Relaxed surfaces of NbGeO4 (I41md)

Miller indices refer to the conventional cell with roughly a = 6.4 Å, c = 6.2 Å. A slab's termination, or an adsorbate's site, needn't be the most stable one. Unless it was free, the lattice is the bulk crystal's, which may come from another functional.

A (101) slab (8 Ge, 8 Nb and 32 O atoms), relaxed in r2SCAN with the first 24 atoms held:
48
Lattice="5.4929 0 0 -1.7561 5.2046 0 0 0 31.8776" pbc="T T F"
O 1.143 3.123 11.852
O 2.436 0.66 12.101
O 3.89 2.685 12.101
Nb -0.565 4.349 12.238
O 5.046 0.321 12.535
Nb 2.178 2.38 13.35
O -0.762 4.491 14.26
Ge 4.938 0.399 14.446
O 0.542 2.032 14.512
O 1.985 4.042 14.512
O 3.423 1.486 14.578
Ge 0.436 3.631 15.564
O 4.878 0.441 16.313
O 2.132 0.004 16.562
O 4.415 3.183 16.562
Nb 3.17 1.668 16.7
O 1.531 2.844 16.996
Nb -1.336 4.903 17.811
O 2.972 1.81 18.721
Ge 1.423 2.922 18.908
O 0.227 1.36 18.973
O -0.091 4.009 19.04
O 2.52 4.555 18.973
Ge 4.171 0.949 20.026
O 1.562 0.533 7.576
O 4.305 0.853 7.604
O 3.731 3.554 7.576
Nb 2.781 1.947 8.034
O 1.21 3.075 8.239
Nb -1.634 5.117 8.583
O 2.826 1.915 9.873
Ge 1.011 3.218 9.99
O 0.015 1.532 10.067
O -0.462 4.276 10.135
O 2.29 4.701 10.067
Ge 4.02 1.058 11.11
O 1.38 2.953 20.832
O 2.687 0.498 21.059
O 4.124 2.5 21.059
O 5.402 0.065 21.171
Nb -0.36 4.202 21.201
Nb 2.505 2.145 22.373
O -0.255 4.127 23.078
O 0.922 1.692 23.405
O 2.428 3.79 23.405
O 3.725 1.269 23.514
Ge 5.092 0.288 24.205
Ge 0.786 3.379 24.398

A (110) slab (12 Ge, 12 Nb and 48 O atoms), relaxed in r2SCAN with the first 32 atoms held:
72
Lattice="5.4929 0 0 1.5356 10.2514 0 0 0 27.8675" pbc="T T F"
O 2.964 1.863 11.411
O 4.572 4.219 11.417
O 6.478 6.989 11.411
O 2.593 9.345 11.417
O 5.709 1.861 11.926
O 1.825 4.22 11.92
O 3.73 6.987 11.926
O 5.34 9.346 11.92
Nb 0.023 0.032 12.801
Ge 1.765 2.575 12.802
Nb 3.538 5.158 12.801
Ge 5.279 7.701 12.802
O 1.66 0.872 13.676
O 3.279 3.224 13.683
O 5.174 5.997 13.676
O 1.301 8.349 13.683
O 4.271 0.661 14.184
O 0.67 3.434 14.192
O 2.292 5.787 14.184
O 4.184 8.56 14.192
Ge 2.756 0.011 15.065
Nb 4.524 2.597 15.07
Ge 0.778 5.136 15.065
Nb 2.545 7.723 15.07
O 2.816 1.657 15.947
O 4.722 4.427 15.941
O 6.33 6.783 15.947
O 2.743 9.552 15.941
O 5.562 1.658 16.451
O 1.974 4.425 16.457
O 3.583 6.784 16.451
O 5.488 9.551 16.457
O 2.216 1.714 6.729
O 5.73 6.84 6.729
Ge 5.234 5.068 7.141
Ge 3.256 10.193 7.14
O 1.472 4.36 7.445
O 4.987 9.486 7.445
Nb 2.024 2.773 8.239
Nb 5.538 7.899 8.239
O 1.763 0.791 9.03
O 5.277 5.917 9.03
O 3.6 3.151 9.095
O 1.622 8.277 9.095
O 0.644 3.253 9.681
O 4.158 8.378 9.681
O 4.476 0.812 9.832
O 2.497 5.938 9.832
Nb 2.922 0.048 10.397
Nb 0.943 5.174 10.397
Ge 4.577 2.573 10.579
Ge 2.599 7.698 10.579
Ge 0.075 0.011 17.289
Ge 3.589 5.136 17.289
Nb 1.932 2.612 17.469
Nb 5.447 7.737 17.469
O 3.487 3.376 18.035
O 1.508 8.501 18.035
O 1.633 0.69 18.186
O 5.148 5.816 18.186
O 4.59 0.589 18.772
O 0.774 3.355 18.834
O 2.612 5.715 18.772
O 4.288 8.48 18.835
Nb 3.013 0.211 19.627
Nb 1.034 5.337 19.627
O 2.461 1.798 20.421
O 5.976 6.924 20.421
Ge 0.73 2.504 20.725
Ge 4.245 7.63 20.726
O 1.221 4.277 21.137
O 4.735 9.402 21.137

A (101) slab (16 Ge, 16 Nb and 64 O atoms, net moment 1.5 μB), relaxed in r2SCAN with the first 50 atoms held:
96
Lattice="5.4929 0 0 -1.9806 10.4092 0 0 0 32.6267" pbc="T T F"
Ge 1.543 1.108 11.852
Ge 3.299 6.312 11.852
O 4.35 3.123 12.601
O 0.613 8.327 12.601
O 3.057 0.66 12.85
O 1.603 2.685 12.85
O -0.68 5.865 12.85
O 3.359 7.89 12.85
Nb 0.565 4.349 12.987
Nb 2.321 9.554 12.987
O 0.447 0.321 13.284
O 2.203 5.526 13.284
Nb 3.315 2.38 14.099
Nb -0.422 7.585 14.099
O 0.762 4.491 15.009
O 2.519 9.696 15.009
Ge 0.555 0.399 15.195
Ge 2.311 5.603 15.195
O 2.069 1.486 15.327
O 4.951 2.032 15.261
O 3.508 4.042 15.261
O 3.826 6.69 15.327
O 1.215 7.236 15.261
O -0.229 9.246 15.261
Ge -0.436 3.631 16.313
Ge 1.32 8.835 16.313
O 0.615 0.441 17.062
O 2.371 5.646 17.062
O 3.361 0.004 17.311
O 1.078 3.183 17.311
O -0.376 5.208 17.311
O 2.834 8.388 17.311
Nb 2.323 1.668 17.449
Nb 4.079 6.872 17.449
O 3.961 2.844 17.745
O 0.225 8.049 17.745
Nb 1.336 4.903 18.561
Nb 3.093 10.108 18.561
O 2.521 1.81 19.47
O -1.216 7.014 19.47
O -0.227 1.36 19.722
Ge 4.07 2.922 19.657
O 2.973 4.555 19.722
O 1.529 6.565 19.722
Ge 0.333 8.126 19.657
O -0.764 9.759 19.722
O 0.091 4.009 19.789
O 1.847 9.213 19.789
Ge 1.322 0.949 20.775
Ge 3.078 6.154 20.775
Ge 1.481 8.963 7.431
O 2.773 5.994 8.114
O 3.791 0.329 8.164
O 1.145 0.815 8.332
O 3.23 8.684 8.251
O 1.759 3.493 8.359
O 0.095 5.733 8.423
Nb 2.733 1.871 8.735
Nb -1.285 7.046 8.73
O 0.459 8.358 8.901
O 4.313 2.945 8.954
Nb 1.578 5.079 9.335
Nb 3.438 10.379 9.518
O 2.715 1.923 10.603
O -0.955 7.225 10.611
Ge 4.451 3.207 10.733
O 3.262 4.748 10.729
O 1.816 6.751 10.723
Ge 0.661 8.361 10.741
O 0.011 1.553 10.839
O 2.149 9.453 10.849
O -0.529 9.936 10.83
O 0.455 4.255 10.868
O 4.094 2.953 21.597
O 0.353 8.147 21.588
O 2.791 0.474 21.806
O 1.381 2.511 21.787
O 3.108 7.694 21.841
O 1.857 5.248 21.91
O -0.951 5.718 21.864
O 0.109 0.13 21.969
Nb 0.34 4.232 21.972
Nb 1.877 9.242 22
Nb 2.923 2.221 23.118
Nb -0.817 7.331 23.315
Ge 0.278 0.2 23.751
O 0.252 3.994 23.819
O 2.22 9.498 23.768
O 0.782 6.737 24.007
O -0.803 9.063 24.028
O 1.644 1.262 24.18
O 4.551 1.546 24.159
O 3.128 3.66 24.302
O 3.458 6.502 24.43
Ge 1.937 5.711 25.061
Ge 4.799 3.197 25.203

A (301) slab (12 Ge, 12 Nb and 48 O atoms), relaxed in r2SCAN with the first 27 atoms held:
72
Lattice="6.4071 0 0 -3.2035 9.8583 0 0 0 27.2158" pbc="T T F"
O 3.204 7.654 11.429
Ge 3.204 1.054 11.619
O 0 4.481 11.748
Ge 3.204 9.441 12.121
O -1.237 9.526 12.093
O 1.237 9.526 12.093
O 3.204 4.476 12.509
Nb 0 7.996 12.619
O 0 1.304 12.848
Nb 3.204 6.529 13.129
O -1.246 6.35 13.185
O 1.246 6.35 13.185
O 3.204 1.777 13.448
Ge 0 5.035 13.638
O 3.204 8.462 13.768
O 1.237 3.649 14.113
Ge 3.204 3.564 14.14
O 5.17 3.649 14.113
O 0 8.456 14.529
Nb 0 2.119 14.638
O 3.204 5.285 14.868
Nb 3.204 0.651 15.148
O 1.246 0.473 15.205
O 5.161 0.473 15.205
O 0 5.758 15.468
Ge 3.204 9.015 15.658
O 3.204 2.584 15.787
O 0 9.4 7.379
O 1.426 1.261 7.872
O 4.981 1.261 7.872
Ge 3.204 1.27 8.316
O 0 6.402 8.434
Nb 0 0.305 8.6
Nb 0 8.243 8.785
O 3.204 2.978 8.856
O -1.971 8.545 8.891
O 1.971 8.545 8.891
Ge 3.204 7.124 9.447
O 0 3.469 9.481
O 3.204 0.333 9.859
Ge 0 5.445 10.035
O 1.821 5.192 10.103
O 4.586 5.192 10.103
O 0 0.631 10.436
Nb 3.204 3.979 10.475
O 0 7.194 10.776
Nb 0 2.665 11.095
O 1.951 2.37 11.187
O 4.456 2.37 11.187
Ge 0 7.457 16.127
O -1.954 7.579 16.074
O 1.954 7.579 16.074
O 0 2.745 16.465
Nb 3.204 6.118 16.721
O 0 9.315 16.922
O 1.977 4.647 17.177
O 4.43 4.647 17.177
Nb 0 4.439 17.362
O 3.204 9.498 17.456
Ge 3.204 3.206 17.587
O 0 6.536 17.768
O 3.204 6.775 18.525
Nb 3.204 0.07 18.782
O 0 3.973 19.031
Nb 3.204 8.641 19.081
O 1.73 1.096 19.21
O 4.677 1.096 19.21
O -1.223 8.361 19.373
O 1.223 8.361 19.373
Ge 0 6.904 19.645
Ge 0 1.566 20.347
O 3.204 9.598 20.684

A (112) slab (20 Ge, 20 Nb and 80 O atoms), relaxed in r2SCAN with the first 40 atoms held:
120
Lattice="10.5959 0 0 -4.8989 9.3965 0 0 0 26.807" pbc="T T F"
O 5.174 1.483 11.526
O 6.157 4.099 11.527
O -2.573 6.181 11.526
O -1.59 8.797 11.527
O -0.635 1.62 11.729
O 1.218 3.709 11.731
O 2.214 6.318 11.729
O 4.067 8.408 11.731
O 2.562 1.543 12.514
O 7.419 1.809 12.516
O 5.411 6.241 12.514
O -0.329 6.507 12.516
O -1.389 3.776 12.728
O 3.479 4.038 12.727
O 1.46 8.474 12.728
O -4.268 8.737 12.727
Nb 5.822 0.862 13.355
Ge 9.176 2.024 13.376
Ge 1.941 3.201 13.376
Nb 5.308 4.391 13.357
Nb -1.925 5.561 13.355
Ge 1.429 6.722 13.376
Ge 4.789 7.9 13.376
Nb -2.439 9.089 13.357
O 9.12 0.246 14.089
O 0.39 2.328 14.089
O 1.373 4.944 14.089
O 3.238 7.026 14.089
O 5.177 2.465 14.291
O 7.03 4.555 14.293
O -2.571 7.163 14.291
O -0.718 9.253 14.293
O 8.373 2.388 15.076
O 2.634 2.654 15.078
O 0.626 7.087 15.076
O 5.483 7.353 15.078
O 6.442 0.185 15.29
O 4.423 4.621 15.29
O -1.305 4.884 15.29
O -3.325 9.32 15.29
Ge 1.704 1.026 6.681
Ge 4.553 5.724 6.681
O 3.121 2.129 6.958
O 5.97 6.828 6.958
O 7.532 2.265 7.278
O 5.322 4.156 7.311
O -0.215 6.963 7.278
O -2.426 8.854 7.311
O 5.82 0.124 7.514
O -1.928 4.822 7.514
Ge 7.65 0.467 7.767
Ge -0.097 5.165 7.767
Nb 7.256 3.847 8.193
Nb -0.491 8.545 8.193
Nb 3.973 2.919 8.456
Nb -3.775 7.617 8.456
O 2.817 4.426 8.67
O 5.666 9.124 8.67
O 3.872 0.946 9.151
O 6.721 5.644 9.151
O 0.082 2.678 9.309
O 5.78 2.818 9.283
O 2.93 7.376 9.309
O -1.967 7.516 9.283
O 7.338 0.671 9.975
O 8.105 3.29 9.961
O -0.41 5.37 9.975
O 0.358 7.988 9.961
O 1.606 0.768 10.401
O 3.344 2.896 10.356
O 4.455 5.466 10.401
O 6.192 7.594 10.356
Nb 0.001 0.097 10.681
Nb -0.465 3.551 10.714
Nb 2.85 4.795 10.681
Nb 2.384 8.249 10.714
Ge 6.701 2.371 10.837
Ge -1.047 7.069 10.837
Ge 3.41 1.154 10.922
Ge 6.259 5.852 10.922
Ge 4.384 2.892 15.899
Ge 7.751 3.989 15.881
Ge -3.364 7.59 15.899
Ge 0.003 8.687 15.881
Nb 8.226 0.529 16.086
Nb 1.069 1.68 16.113
Nb 0.479 5.227 16.086
Nb 3.918 6.379 16.113
O 4.303 1.084 16.344
O 7.152 5.782 16.344
O 6.211 3.111 16.521
O -1.537 7.809 16.521
O 10.06 0.946 16.633
O 2.312 5.644 16.633
O 0.567 3.497 16.655
O 3.416 8.196 16.655
O 2.039 1.438 17.679
O 4.888 6.136 17.679
O 7.601 1.234 17.751
O 4.216 2.998 17.785
O 7.935 4.087 17.761
O -0.147 5.932 17.751
O -3.531 7.696 17.785
O 0.187 8.785 17.761
Nb 3.889 1.065 18.222
Nb 6.737 5.763 18.222
Nb 6.419 2.79 18.547
Nb -1.328 7.489 18.547
O 6.001 4.405 19.408
O -1.746 9.103 19.408
Ge 8.651 0.755 19.521
O 5.277 1.486 19.501
Ge 0.904 5.453 19.521
O -2.471 6.184 19.501
O 7.82 2.522 19.947
O 0.072 7.22 19.947
O -0.384 4.308 20.11
O 2.465 9.006 20.11
Ge -1.998 4.208 20.808
Ge 0.85 8.906 20.808
